Relaxed point defects in NOF (P212121)

Each is one defect in a periodic cell, named by the atoms that it adds and removes. Nearby atoms may have rearranged, and its site needn't be the most stable one. Unless it was free, the lattice is the bulk crystal's, which may come from another functional.

F in place of one N atom (F33N31O32, charge -2), loosely relaxed in r2SCAN+rVV10:
96
Lattice="7.6738 8.3009 0 7.6738 -8.3009 0 7.6738 0 -10.0806" pbc="T T T"
O 9.696 -1.055 -9.642
F 8.458 -0.361 -9.612
N 12.181 0.076 -9.343
N 16.069 3.927 -9.3
N 20.1 -0.186 -9.162
N 16.054 -0.124 -9.177
N 12.108 4.116 -9.222
F 14.804 5.567 -9.194
N 16.118 -4.233 -9.088
N 12.229 -4.259 -8.985
F 19.104 -2.571 -8.911
F 11.533 1.542 -8.944
F 15.398 -2.761 -8.779
F 15.356 1.335 -8.832
F 19.312 1.271 -8.799
F 11.822 -2.759 -8.579
O 12.96 -0.206 -8.571
O 16.97 -0.256 -8.529
O 20.98 -0.302 -8.469
O 12.968 3.954 -8.518
O 16.861 4.14 -8.517
O 13.179 -4.55 -8.435
O 17.04 -4.333 -8.445
F 15.29 -6.53 -7.995
O 9.779 -1.875 -6.84
O 17.725 -2.224 -6.651
O 13.655 5.856 -6.689
O 13.834 -2.285 -6.571
O 17.534 1.804 -6.633
O 13.667 1.866 -6.593
O 10.092 1.968 -6.558
O 13.672 -6.498 -6.415
N 7.129 1.688 -6.439
F 11.303 -4.753 -6.341
F 15.379 -0.588 -6.288
N 10.668 -1.997 -6.153
F 11.58 -0.603 -6.218
F 19.314 -0.586 -6.213
F 15.3 3.437 -6.221
F 7.448 -0.788 -6.087
N 10.742 -6.257 -5.967
F 11.71 3.718 -6.009
N 6.823 -2.323 -5.948
N 14.543 1.985 -5.89
F 8.183 3.929 -5.9
N 10.897 6.203 -5.92
N 14.67 -2.061 -5.849
N 10.893 2.047 -5.771
N 8.973 4.273 -4.364
N 12.772 -4.054 -4.201
N 8.832 -3.97 -4.192
N 8.854 0.127 -4.231
N 16.515 0.109 -4.125
N 12.672 0.155 -4.079
N 5.097 0.027 -4.038
F 9.942 2.396 -4.043
N 12.676 4.218 -4.04
F 9.519 -5.438 -3.861
F 9.65 -1.334 -3.881
F 9.561 6.927 -3.948
F 13.356 -1.359 -3.83
F 13.472 2.695 -3.766
F 5.63 2.763 -3.802
F 5.668 -1.503 -3.716
O 11.84 -3.81 -3.604
O 8.172 4.302 -3.567
O 7.97 -3.802 -3.479
O 8.046 0.284 -3.46
O 4.161 0.202 -3.431
O 15.615 0.16 -3.443
O 11.819 0.291 -3.354
O 11.802 4.298 -3.334
O 7.335 2.413 -1.656
F 9.736 -7.327 -1.615
O 7.45 -5.983 -1.596
O 11.157 -1.847 -1.583
O 3.687 2.556 -1.616
O 7.176 6.173 -1.575
O 7.223 -1.833 -1.493
O 11.2 2.303 -1.454
F 5.843 0.684 -1.269
F 9.492 -3.407 -1.198
O 3.287 -1.873 -1.172
F 9.539 0.703 -1.184
F 13.589 0.675 -1.187
N 10.383 -5.925 -1.076
F 5.872 -3.641 -1.144
N 2.204 -1.467 -1.052
F 5.388 4.584 -1.107
N 10.283 -1.946 -0.877
N 6.514 2.209 -0.914
N 6.714 -6.243 -0.778
N 6.363 -2.101 -0.81
F 9.112 4.276 -0.788
N 6.356 6.164 -0.801
N 10.368 2.115 -0.716

F in place of one N atom (F33N31O32, charge +1, atomic moments summing to 0.7 μB), loosely relaxed in r2SCAN+rVV10:
96
Lattice="7.6738 8.3009 0 7.6738 -8.3009 0 7.6738 0 -10.0806" pbc="T T T"
F 14.431 -6.299 -9.675
N 12.861 -0.718 -9.51
N 16.059 -4.118 -9.233
N 16.105 -0.059 -9.119
N 19.906 -0.122 -9.096
N 12.215 4.068 -9.081
N 15.983 4.179 -9.114
F 8.507 0.238 -9.049
N 12.044 -4.206 -8.928
F 15.18 -2.65 -8.937
F 11.562 -2.618 -8.851
F 19.297 1.385 -8.903
F 15.452 1.454 -8.867
F 15.419 5.692 -8.861
F 19.205 -2.761 -8.834
F 10.644 0.803 -8.794
O 13.381 -0.386 -8.568
O 9.746 -0.302 -8.644
O 16.863 -4.209 -8.455
O 20.865 -0.223 -8.502
O 16.893 4.008 -8.462
O 17.004 -0.192 -8.45
O 13.148 3.975 -8.448
O 12.989 -4.338 -8.326
O 13.77 1.816 -6.659
O 17.664 -2.281 -6.554
O 9.93 -2.233 -6.577
O 17.579 1.869 -6.559
O 13.828 6.071 -6.6
O 13.71 -6.493 -6.545
O 13.789 -2.295 -6.524
O 9.761 1.763 -6.491
F 11.368 3.392 -6.389
F 15.257 -4.817 -6.332
F 15.368 -0.663 -6.278
F 11.56 -0.623 -6.335
F 19.19 -0.6 -6.273
F 15.258 3.506 -6.274
F 11.439 -4.759 -6.211
F 7.684 -0.576 -6.226
N 7.069 -2.078 -5.953
N 14.667 1.994 -5.992
N 10.78 -6.256 -5.868
N 10.84 -2.078 -5.929
N 14.692 -2.112 -5.868
N 6.926 2.025 -5.882
N 10.688 1.966 -5.878
N 10.901 6.208 -5.912
N 12.702 4.128 -4.273
N 12.712 0.076 -4.195
N 12.739 -4.05 -4.138
N 8.856 -4.009 -4.145
N 5.176 -0.023 -4.101
N 8.902 0.081 -4.076
N 16.644 0.068 -4.13
N 8.842 4.245 -4.14
F 13.431 2.7 -3.874
F 9.532 -5.478 -3.8
F 9.585 -1.396 -3.766
F 5.725 2.758 -3.797
F 9.488 2.757 -3.781
F 9.587 6.866 -3.784
F 5.74 -1.554 -3.738
F 13.394 -1.362 -3.737
O 11.839 4.307 -3.563
O 11.848 -3.877 -3.467
O 7.977 -3.834 -3.455
O 4.276 0.199 -3.458
O 15.713 0.235 -3.514
O 11.814 0.276 -3.535
O 7.947 4.425 -3.475
O 7.982 0.207 -3.431
O 7.665 -6.038 -1.64
O 11.174 -1.873 -1.579
O 7.345 2.349 -1.585
O 10.962 2.317 -1.583
O 3.675 2.444 -1.581
O 3.563 -1.953 -1.548
F 2.283 0.674 -1.504
O 7.345 6.504 -1.539
O 7.2 -1.662 -1.414
F 13.464 1.056 -1.365
F 9.551 0.567 -1.191
F 5.824 4.835 -1.169
F 9.618 4.77 -1.232
N 10.383 -6.151 -1.058
N 6.673 -6.12 -1.051
F 5.749 -5.008 -1.107
F 9.513 -3.402 -1.135
F 5.805 0.687 -1.081
N 10.189 6.306 -1.12
N 10.313 -1.957 -0.854
N 14.103 -1.962 -0.896
N 10.115 2.092 -0.871
N 6.426 -2.173 -0.77
N 6.524 2.217 -0.83

F in place of one N atom (F33N31O32, charge -1, atomic moments summing to 0.9 μB), loosely relaxed in r2SCAN+rVV10:
96
Lattice="7.6738 8.3009 0 7.6738 -8.3009 0 7.6738 0 -10.0806" pbc="T T T"
O 9.75 -1.171 -9.503
F 8.445 -0.615 -9.397
N 19.967 -0.107 -9.177
N 12.303 -0.02 -9.199
N 16.018 0.019 -9.183
N 12.08 4.086 -9.151
N 16.072 -4.163 -9.11
N 16.232 4.078 -9.093
N 12.307 -4.205 -9.031
F 19.222 -2.656 -8.888
F 11.608 1.445 -8.934
F 15.455 1.571 -8.912
F 15.391 -2.666 -8.836
F 19.261 1.358 -8.835
F 15.262 5.187 -8.766
F 11.793 -2.721 -8.646
O 20.868 -0.253 -8.51
O 13.16 -0.156 -8.471
O 16.913 -0.173 -8.524
O 12.947 3.871 -8.463
F 15.088 -6.496 -8.36
O 13.205 -4.47 -8.392
O 16.968 -4.288 -8.434
O 17.165 3.993 -8.416
O 9.888 -2.084 -6.692
N 7.218 1.655 -6.718
O 13.832 -2.28 -6.56
O 17.618 -2.218 -6.622
O 17.6 1.815 -6.576
O 10.083 1.913 -6.633
O 13.612 5.838 -6.555
O 13.706 1.894 -6.544
O 13.8 -6.555 -6.445
F 11.397 -4.766 -6.289
F 7.514 -0.836 -6.288
F 15.354 -0.555 -6.286
F 19.24 -0.616 -6.25
F 15.332 3.487 -6.255
F 11.58 -0.604 -6.244
F 11.61 3.704 -6.123
N 10.78 -2.043 -5.999
N 10.818 -6.265 -5.917
N 6.829 -2.277 -5.882
N 14.681 -2.052 -5.854
N 14.594 2.044 -5.863
N 10.886 2.053 -5.856
F 8.123 3.829 -5.94
N 10.807 6.207 -5.908
N 8.923 4.222 -4.411
N 8.821 0.143 -4.315
N 12.79 -4.115 -4.175
N 8.865 -4.008 -4.145
N 5.001 0.038 -4.064
N 16.535 0.119 -4.126
N 12.674 0.163 -4.117
F 9.877 2.424 -4.056
N 12.634 4.248 -4.071
F 9.467 6.903 -3.862
F 9.523 -5.489 -3.816
F 5.681 -1.454 -3.761
F 13.349 -1.362 -3.829
F 9.577 -1.302 -3.847
F 5.613 2.694 -3.773
F 13.413 2.757 -3.754
O 11.859 -3.853 -3.583
O 7.952 0.328 -3.618
O 8.133 4.278 -3.599
O 7.977 -3.842 -3.464
O 15.628 0.276 -3.47
O 4.092 0.165 -3.406
O 11.787 0.298 -3.437
O 11.746 4.345 -3.382
O 14.881 -1.912 -1.73
O 7.361 2.298 -1.694
O 11.141 -1.81 -1.618
O 11.175 2.281 -1.555
O 3.611 2.48 -1.578
O 7.354 -5.974 -1.477
O 7.276 -1.803 -1.548
F 1.972 0.934 -1.429
F 5.842 0.652 -1.27
F 5.852 -3.548 -1.188
F 9.578 -3.428 -1.23
O 3.307 -1.82 -1.152
F 9.609 0.632 -1.231
F 13.48 0.646 -1.228
F 5.706 4.749 -1.2
N 10.346 -5.989 -0.963
N 14.009 -2.032 -1.022
N 6.48 2.146 -1.002
N 6.391 -2.026 -0.878
N 10.253 -1.951 -0.933
N 2.211 -1.503 -0.936
N 10.311 2.082 -0.853
N 6.461 -6.174 -0.819
F 8.782 4.381 -0.52

O in place of one F atom (F31N32O33, charge -1), loosely relaxed in r2SCAN+rVV10:
96
Lattice="7.6738 8.3009 0 7.6738 -8.3009 0 7.6738 0 -10.0806" pbc="T T T"
N 8.153 0.408 -9.25
N 12.263 -4.277 -9.183
N 16.167 -4.292 -9.193
N 16.046 -0.112 -9.183
N 19.899 -0.091 -9.166
N 12.098 0.012 -9.193
N 16.091 4.034 -9.155
N 12.258 4.146 -9.198
O 15.218 -6.776 -9.046
F 15.346 -2.83 -8.856
F 11.709 1.563 -8.897
F 11.586 -2.794 -8.842
F 19.233 -2.673 -8.83
F 15.383 1.371 -8.842
F 19.187 1.443 -8.838
F 15.392 5.473 -8.82
O 9.146 0.182 -8.56
O 13.155 -4.437 -8.507
O 17.072 -4.35 -8.519
O 12.977 -0.279 -8.54
O 16.945 -0.278 -8.518
O 20.774 -0.231 -8.469
O 16.998 3.898 -8.488
O 13.134 3.972 -8.507
O 9.851 -2.15 -6.734
O 13.867 -6.448 -6.625
O 13.744 -2.279 -6.629
O 17.572 -2.338 -6.592
O 9.745 1.811 -6.6
O 13.715 1.837 -6.65
O 17.617 1.834 -6.628
O 13.762 5.996 -6.605
F 11.483 -4.8 -6.283
F 15.314 -0.629 -6.287
F 11.4 3.43 -6.341
F 15.306 3.455 -6.266
F 15.276 -4.703 -6.197
F 11.537 -0.679 -6.219
F 19.116 -0.688 -6.236
F 7.549 -0.639 -6.118
N 10.735 1.891 -6.064
N 10.852 -6.302 -5.978
N 10.739 -2.131 -6.038
N 14.637 -2.123 -5.957
N 14.606 1.971 -5.969
N 6.986 -2.161 -5.931
N 7.026 2.072 -5.891
N 10.805 6.115 -5.937
N 12.745 -4.059 -4.154
N 12.655 4.178 -4.199
N 8.858 -4.094 -4.141
N 5.114 0.021 -4.13
N 8.898 0.048 -4.077
N 12.756 0.057 -4.114
N 16.576 0.063 -4.137
N 8.899 4.216 -4.059
F 9.575 -5.564 -3.854
F 13.347 2.713 -3.866
F 5.701 -1.487 -3.772
F 9.538 -1.454 -3.795
F 13.415 -1.439 -3.809
F 5.687 2.735 -3.812
F 9.558 6.873 -3.808
F 9.482 2.708 -3.736
O 7.968 -3.978 -3.453
O 11.839 -3.878 -3.505
O 4.202 0.218 -3.496
O 11.853 0.204 -3.453
O 15.665 0.213 -3.488
O 11.783 4.347 -3.497
O 8.006 0.203 -3.402
O 7.983 4.4 -3.424
O 7.267 -6.135 -1.566
O 11.249 -1.823 -1.571
O 11.252 2.256 -1.552
O 3.608 2.43 -1.562
O 7.36 -1.902 -1.531
O 3.5 -1.807 -1.474
F 2.193 0.69 -1.535
O 7.364 2.33 -1.537
O 7.424 6.499 -1.499
F 5.782 -3.54 -1.256
F 9.672 -3.466 -1.27
F 5.862 0.622 -1.26
F 9.632 0.641 -1.211
F 9.664 4.77 -1.224
F 5.801 4.86 -1.2
F 13.285 0.484 -1.111
N 10.327 -6.159 -1.024
N 6.46 -2.079 -0.869
N 10.345 -1.986 -0.914
N 6.458 2.123 -0.893
N 10.361 2.123 -0.872
N 6.46 -6.248 -0.774
N 2.6 -2.02 -0.827
N 6.545 6.35 -0.81

O in place of one N atom (F32N31O33, charge +1), loosely relaxed in r2SCAN+rVV10:
96
Lattice="7.6738 8.3009 0 7.6738 -8.3009 0 7.6738 0 -10.0806" pbc="T T T"
N 12.632 -0.533 -9.309
N 12.189 -4.21 -9.167
N 15.951 -4.134 -9.183
N 16.132 -0.063 -9.242
N 19.846 -0.047 -9.209
O 8.563 -0.035 -9.093
N 12.15 4.102 -9.092
N 16.038 4.182 -9.132
F 15.341 1.476 -8.971
F 15.395 -6.995 -8.851
F 19.203 -2.706 -8.87
F 15.32 -2.615 -8.885
F 10.769 0.785 -8.861
F 19.208 1.46 -8.895
F 15.51 5.734 -8.869
F 11.631 -2.645 -8.833
O 20.75 -0.209 -8.554
O 13.078 -4.426 -8.513
O 16.847 -4.297 -8.516
O 16.982 -0.151 -8.514
O 13.099 4.002 -8.484
O 16.962 3.992 -8.513
O 13.294 -0.345 -8.435
O 9.449 -0.072 -8.305
O 13.755 -6.5 -6.561
O 10.024 -2.322 -6.58
O 17.606 -2.268 -6.609
O 13.767 1.857 -6.638
O 17.617 1.91 -6.612
O 13.827 6.116 -6.634
O 13.8 -2.409 -6.53
O 9.921 1.91 -6.502
F 15.264 -0.657 -6.365
F 7.821 -0.602 -6.38
F 11.543 -4.784 -6.258
F 15.314 -4.844 -6.28
F 11.534 -0.602 -6.34
F 19.158 -0.611 -6.305
F 11.499 3.545 -6.302
F 15.266 3.557 -6.332
N 7.063 -2.056 -5.982
N 14.66 2.065 -5.975
N 10.843 -6.26 -5.941
N 10.915 -2.097 -5.924
N 14.703 -2.146 -5.903
N 6.969 1.991 -5.887
N 10.837 2.095 -5.864
N 10.832 6.207 -5.946
N 8.921 -4.096 -4.182
N 16.554 0.058 -4.2
N 12.755 4.259 -4.156
N 12.767 -4.145 -4.075
N 12.76 0.043 -4.133
N 5.023 0.1 -4.14
N 8.963 0.056 -4.148
N 8.884 4.217 -4.101
F 13.368 2.749 -3.855
F 9.572 -5.58 -3.833
F 13.379 -1.462 -3.809
F 5.757 -1.366 -3.842
F 9.578 -1.444 -3.826
F 9.556 2.74 -3.752
F 9.545 6.88 -3.835
F 5.754 2.663 -3.716
O 15.638 0.217 -3.558
O 8.014 -3.93 -3.529
O 8.048 0.224 -3.505
O 11.849 0.215 -3.487
O 11.851 4.429 -3.5
O 11.852 -3.985 -3.435
O 4.14 0.22 -3.446
O 7.982 4.369 -3.438
O 7.298 -6.001 -1.687
O 7.308 -1.91 -1.68
O 11.163 -1.892 -1.601
O 3.455 -1.827 -1.584
O 7.244 2.17 -1.551
O 11.182 2.285 -1.607
O 7.284 6.43 -1.572
O 3.455 2.288 -1.512
F 1.868 0.671 -1.397
F 5.768 -3.542 -1.216
F 9.559 -3.48 -1.206
F 13.466 0.631 -1.242
F 9.547 0.692 -1.19
F 5.859 4.659 -1.181
F 9.612 4.802 -1.208
N 10.146 -6.176 -0.976
N 6.435 -2.054 -0.975
N 14.114 2.128 -0.972
N 14.073 -2.077 -0.905
N 2.561 -1.99 -0.914
N 10.253 -1.997 -0.941
N 10.299 2.189 -0.915
F 5.517 0.61 -0.723
N 6.543 2.225 -0.686

O in place of one N atom (F32N31O33, charge -1), loosely relaxed in r2SCAN+rVV10:
96
Lattice="7.6738 8.3009 0 7.6738 -8.3009 0 7.6738 0 -10.0806" pbc="T T T"
N 11.532 0.25 -9.404
N 12.278 4.122 -9.25
N 12.247 -4.31 -9.181
N 16.103 -4.273 -9.207
N 16.018 -0.098 -9.17
N 20.006 -0.097 -9.159
N 16.071 4.016 -9.163
O 8.506 -0.177 -9.051
F 15.336 -6.798 -9.012
F 15.361 -2.768 -8.863
F 11.202 1.952 -8.911
F 11.492 -2.874 -8.847
F 19.173 -2.714 -8.828
F 15.363 1.381 -8.819
F 19.23 1.378 -8.819
F 15.418 5.486 -8.831
O 12.305 -0.19 -8.688
O 13.15 -4.416 -8.51
O 16.976 -4.406 -8.51
O 16.93 -0.263 -8.522
O 20.9 -0.201 -8.481
O 16.96 3.846 -8.484
O 13.127 3.955 -8.526
O 9.578 -0.165 -8.443
O 13.873 -6.448 -6.677
O 13.697 -2.178 -6.728
O 13.675 1.802 -6.681
O 9.901 -2.273 -6.6
O 17.596 -2.315 -6.613
O 9.906 1.849 -6.572
O 17.611 1.812 -6.611
O 13.783 6.004 -6.62
F 11.499 -4.842 -6.279
F 19.164 -0.676 -6.253
F 15.341 -0.639 -6.286
F 15.256 3.423 -6.277
F 15.325 -4.724 -6.25
F 11.467 3.508 -6.198
F 7.613 -0.664 -6.122
F 11.446 -0.665 -6.058
N 10.841 -6.33 -5.953
N 14.587 -2.105 -6.037
N 14.559 1.937 -5.99
N 7.078 2.038 -5.993
N 6.999 -2.17 -5.931
N 10.791 -2.183 -5.911
N 10.817 1.985 -5.922
N 10.822 6.13 -5.946
N 8.836 -4.069 -4.158
N 12.781 -4.085 -4.168
N 16.587 0.063 -4.151
N 5.117 0.033 -4.134
N 8.915 0.045 -4.071
N 12.756 0.055 -4.076
N 8.906 4.225 -4.094
N 12.721 4.196 -4.126
F 9.557 -5.533 -3.874
F 5.719 -1.473 -3.778
F 13.423 -1.447 -3.807
F 5.74 2.716 -3.847
F 9.514 2.718 -3.756
F 13.385 2.702 -3.831
F 9.552 6.865 -3.818
F 9.538 -1.459 -3.743
O 7.963 -3.945 -3.45
O 11.889 -3.909 -3.498
O 4.205 0.22 -3.496
O 15.664 0.219 -3.521
O 7.993 4.405 -3.454
O 8.015 0.221 -3.412
O 11.881 0.202 -3.376
O 11.838 4.347 -3.436
O 7.389 -6.062 -1.573
F 2.085 0.709 -1.564
O 3.575 2.41 -1.592
O 7.322 -1.855 -1.503
O 3.49 -1.843 -1.522
O 11.259 -1.845 -1.527
O 7.363 2.325 -1.529
O 11.246 2.259 -1.537
O 7.453 6.567 -1.49
F 9.625 -3.426 -1.256
F 5.875 0.617 -1.305
F 5.919 4.871 -1.266
F 5.789 -3.545 -1.23
F 9.643 0.646 -1.21
F 13.429 0.614 -1.153
F 9.659 4.751 -1.239
N 10.238 -6.096 -1.124
N 2.59 -2.045 -0.871
N 10.343 -1.982 -0.878
N 6.438 2.097 -0.916
N 10.359 2.112 -0.855
N 6.542 6.362 -0.856
N 6.577 -6.198 -0.799
N 6.431 -2.053 -0.839

O in place of one N atom (F32N31O33, charge -3), loosely relaxed in r2SCAN+rVV10:
96
Lattice="7.6738 8.3009 0 7.6738 -8.3009 0 7.6738 0 -10.0806" pbc="T T T"
O 9.236 -0.905 -9.58
F 14.945 -6.61 -9.287
N 16.033 -4.199 -9.273
N 19.906 -0.202 -9.259
N 11.797 0.14 -9.33
N 12.3 3.986 -9.284
N 16.058 -0.065 -9.214
N 16.157 3.991 -9.113
N 12.291 -4.224 -8.979
F 19.037 1.464 -8.965
F 11.206 1.903 -9.018
F 19.086 -2.867 -8.906
F 15.365 -2.691 -8.84
F 15.368 1.408 -8.822
F 15.251 5.336 -8.732
O 16.878 -4.437 -8.569
O 9.996 -0.565 -8.614
O 12.64 -0.049 -8.583
O 13.226 -4.601 -8.462
F 11.996 -2.711 -8.477
O 16.951 -0.235 -8.545
O 20.774 -0.234 -8.539
O 13.101 3.858 -8.502
O 17.102 4.013 -8.485
O 17.593 -2.352 -6.667
O 9.886 1.763 -6.683
O 17.564 1.814 -6.657
O 13.788 -6.511 -6.61
O 13.856 -2.176 -6.583
O 13.652 1.78 -6.596
O 13.694 5.926 -6.598
O 9.92 -1.974 -6.549
F 11.455 -4.853 -6.304
F 15.289 -4.79 -6.281
F 15.455 -0.543 -6.251
F 15.235 3.41 -6.262
F 7.453 -0.657 -6.185
F 19.122 -0.688 -6.245
F 11.387 3.468 -6.235
N 10.953 -2.116 -6.101
N 10.805 -6.349 -6.006
F 11.681 -0.56 -5.982
N 10.747 1.929 -5.97
N 7.027 1.975 -5.967
N 10.798 6.102 -5.971
N 6.931 -2.186 -5.948
N 14.774 -2.058 -5.936
N 14.54 1.936 -5.912
N 8.793 -4.016 -4.178
N 12.847 -3.999 -4.224
N 8.943 0.04 -4.087
N 5.085 0.072 -4.122
N 16.626 0.132 -4.124
N 8.905 4.254 -4.11
N 12.592 4.278 -4.097
N 12.793 0.123 -3.977
F 9.536 -5.475 -3.904
F 5.708 2.762 -3.853
F 9.513 6.892 -3.91
F 5.685 -1.46 -3.773
F 13.521 -1.38 -3.765
F 9.475 2.704 -3.846
F 13.259 2.784 -3.809
F 9.523 -1.462 -3.717
O 11.898 -3.783 -3.645
O 7.918 -3.916 -3.466
O 8.014 0.238 -3.468
O 4.173 0.26 -3.482
O 15.721 0.288 -3.462
O 8.003 4.432 -3.452
O 11.71 4.423 -3.4
O 11.884 0.188 -3.308
O 11.272 -5.707 -1.639
O 11.229 -1.913 -1.579
F 2.187 0.825 -1.555
O 7.448 2.4 -1.552
O 7.221 -6.185 -1.468
O 3.189 -1.776 -1.494
O 7.209 -1.786 -1.512
O 11.201 2.297 -1.467
O 7.453 6.542 -1.463
F 5.912 0.73 -1.366
F 5.805 4.892 -1.259
F 5.765 -3.533 -1.182
F 9.448 -3.353 -1.23
F 9.587 0.595 -1.198
N 10.298 -5.979 -1.116
F 9.27 4.639 -1.113
N 10.359 -1.96 -0.866
F 13.018 0.204 -0.92
N 6.52 2.199 -0.937
N 6.327 -2.003 -0.841
N 10.346 2.117 -0.755
N 6.605 6.337 -0.752
N 6.474 -6.186 -0.613
N 2.743 -2.258 -0.56

N in place of one O atom (F32N33O31, charge +1), loosely relaxed in r2SCAN+rVV10:
96
Lattice="7.6738 8.3009 0 7.6738 -8.3009 0 7.6738 0 -10.0806" pbc="T T T"
N 12.214 -4.176 -9.239
N 16.05 -4.166 -9.229
N 8.443 -0.067 -9.221
N 12.171 -0.046 -9.226
N 15.995 4.149 -9.162
N 15.998 -0.017 -9.144
N 19.882 -0.029 -9.13
N 12.18 4.123 -9.144
F 11.532 -2.702 -8.89
F 15.422 -2.687 -8.86
F 11.527 1.453 -8.876
F 15.425 -6.913 -8.823
F 15.351 1.476 -8.819
F 19.247 1.454 -8.815
F 19.264 -2.678 -8.726
F 15.367 5.644 -8.75
O 16.961 -4.35 -8.584
O 13.119 -4.33 -8.581
O 13.076 -0.219 -8.573
O 9.325 -0.253 -8.538
O 16.91 -0.171 -8.496
O 20.779 -0.196 -8.46
O 13.089 3.894 -8.515
O 16.913 3.947 -8.538
O 13.844 -6.324 -6.666
O 10.013 1.949 -6.658
O 9.997 -2.363 -6.645
O 13.756 -2.233 -6.636
O 17.585 -2.234 -6.59
O 13.75 1.796 -6.595
O 17.573 1.927 -6.642
O 13.701 6.007 -6.609
F 11.5 -4.774 -6.315
F 15.357 -4.647 -6.349
F 11.428 -0.631 -6.282
F 15.38 -0.646 -6.21
F 15.218 3.539 -6.228
F 11.495 3.672 -6.234
N 10.833 -6.252 -6.018
N 10.922 -2.169 -6.025
F 19.254 -0.54 -6.02
N 14.659 1.981 -5.955
N 10.899 2.113 -5.983
N 7.096 2.15 -6.04
N 14.63 -2.13 -5.931
N 10.705 6.116 -5.81
N 6.683 -2.475 -5.721
F 8.404 -0.461 -5.655
N 4.887 0.174 -4.409
F 5.981 -1.666 -4.269
N 8.362 -0.213 -4.152
N 16.528 0.063 -4.162
N 8.94 -4.178 -4.085
N 12.757 -4.129 -4.146
N 12.735 0.058 -4.109
N 8.935 4.148 -4.094
N 12.757 4.078 -4.058
F 5.6 2.622 -3.88
F 9.564 2.632 -3.875
F 9.649 6.837 -3.925
F 9.549 -5.678 -3.814
F 13.368 -1.442 -3.808
F 9.363 -1.193 -3.842
F 13.424 2.594 -3.769
O 11.863 -3.922 -3.486
O 4.196 0.166 -3.539
O 11.803 0.197 -3.485
N 7.723 0.496 -3.544
O 8.01 4.26 -3.455
O 8.036 -4.019 -3.423
O 15.677 0.134 -3.433
O 11.866 4.228 -3.38
O 3.513 -1.894 -1.629
O 7.369 -1.776 -1.61
O 3.503 2.336 -1.583
O 7.345 -6.056 -1.532
O 11.252 -1.782 -1.496
O 11.126 2.21 -1.55
O 7.257 2.314 -1.477
O 7.345 6.397 -1.546
F 5.867 -3.47 -1.276
F 9.65 -3.408 -1.296
F 2.007 0.625 -1.299
F 5.693 0.615 -1.287
F 9.564 0.579 -1.216
F 13.462 0.603 -1.217
F 5.75 4.786 -1.205
F 9.628 4.778 -1.235
N 6.435 -6.215 -0.88
N 10.278 -6.172 -0.93
N 2.622 -2.037 -0.947
N 6.49 -1.98 -0.927
N 14.121 -2.041 -0.875
N 6.333 2.112 -0.866
N 10.209 2.067 -0.904
N 10.36 -1.983 -0.831

N in place of one O atom (F32N33O31, charge -1), loosely relaxed in r2SCAN+rVV10:
96
Lattice="7.6738 8.3009 0 7.6738 -8.3009 0 7.6738 0 -10.0806" pbc="T T T"
N 16.04 -4.225 -9.152
N 8.345 -0.069 -9.175
N 19.827 -0.049 -9.172
N 12.154 4.088 -9.182
N 12.204 -4.201 -9.145
N 12.135 -0.058 -9.106
N 16.01 -0.064 -9.11
N 16.037 4.112 -9.131
F 15.393 -6.863 -8.868
F 11.541 -2.707 -8.889
F 15.389 -2.726 -8.87
F 19.171 -2.708 -8.889
F 11.47 1.457 -8.868
F 15.329 5.596 -8.88
F 15.386 1.454 -8.828
F 19.228 1.462 -8.822
O 16.936 -4.37 -8.479
O 13.099 -4.327 -8.467
O 9.245 -0.236 -8.512
O 20.73 -0.246 -8.524
O 13.037 3.929 -8.496
O 13.035 -0.174 -8.435
O 16.901 -0.228 -8.437
O 16.929 4.016 -8.445
O 13.735 -6.437 -6.624
O 17.564 -2.303 -6.573
O 13.742 -2.198 -6.596
O 9.91 1.826 -6.555
O 13.708 1.823 -6.626
O 17.566 1.852 -6.589
O 13.682 5.89 -6.574
O 10.001 -2.121 -6.459
F 7.414 -0.638 -6.52
F 15.279 -4.761 -6.304
F 19.126 -0.638 -6.282
F 15.302 3.473 -6.307
F 11.455 -4.802 -6.227
F 15.416 -0.562 -6.198
F 11.521 3.476 -6.243
N 6.963 -2.115 -6.04
F 11.909 -0.234 -5.992
N 6.975 2.027 -5.98
N 10.781 -6.297 -5.908
N 14.597 -2.105 -5.869
N 14.594 1.969 -5.948
N 10.782 6.178 -5.904
N 10.888 -2.212 -5.762
N 10.747 2.005 -5.819
N 8.873 -4.152 -4.284
F 10.296 -2.096 -4.155
N 12.715 0.085 -4.248
N 16.515 0.082 -4.161
N 8.883 0.243 -4.209
N 12.707 4.182 -4.157
N 12.817 -4.155 -4.136
N 5.125 -0.019 -4.144
N 8.819 4.336 -4.122
F 13.623 -1.598 -3.975
F 5.861 2.617 -3.857
F 9.596 -5.615 -3.789
F 5.639 -1.548 -3.783
F 13.419 2.711 -3.796
F 9.604 6.901 -3.801
F 9.564 2.919 -3.742
O 8.052 -3.889 -3.554
O 11.871 0.107 -3.503
O 4.238 0.234 -3.49
O 15.628 0.205 -3.476
O 11.832 4.344 -3.462
O 7.916 4.466 -3.453
O 11.981 -4.02 -3.394
N 8.079 0.138 -3.448
O 7.344 -5.983 -1.6
O 7.335 -1.859 -1.553
O 11.168 -1.898 -1.623
O 3.486 -1.849 -1.599
O 7.325 2.24 -1.559
O 3.487 2.26 -1.574
O 11.18 2.283 -1.586
O 7.288 6.459 -1.614
F 5.772 -3.509 -1.218
F 9.61 -3.531 -1.214
F 1.916 0.627 -1.218
F 13.479 0.676 -1.175
F 5.798 4.765 -1.173
F 9.599 4.824 -1.19
F 5.73 0.626 -1.138
F 9.668 0.659 -1.061
N 10.252 -2.016 -0.973
N 10.252 -6.177 -0.918
N 6.464 -6.128 -0.906
N 2.599 -1.986 -0.912
N 6.429 -2.011 -0.899
N 14.073 -1.997 -0.937
N 6.436 2.121 -0.874
N 10.302 2.169 -0.882
